Relaxed crystal structures

Ca2YAs2 (R-3m), relaxed in r2SCAN:
{"group": "R-3m", "cell": {"a": 4.22, "c": 31.177}, "sites": [["Y", "3a", 0, 0, 0], ["As", "6c", 0, 0, 0.3867], ["Ca", "6c", 0, 0, 0.2319]]}
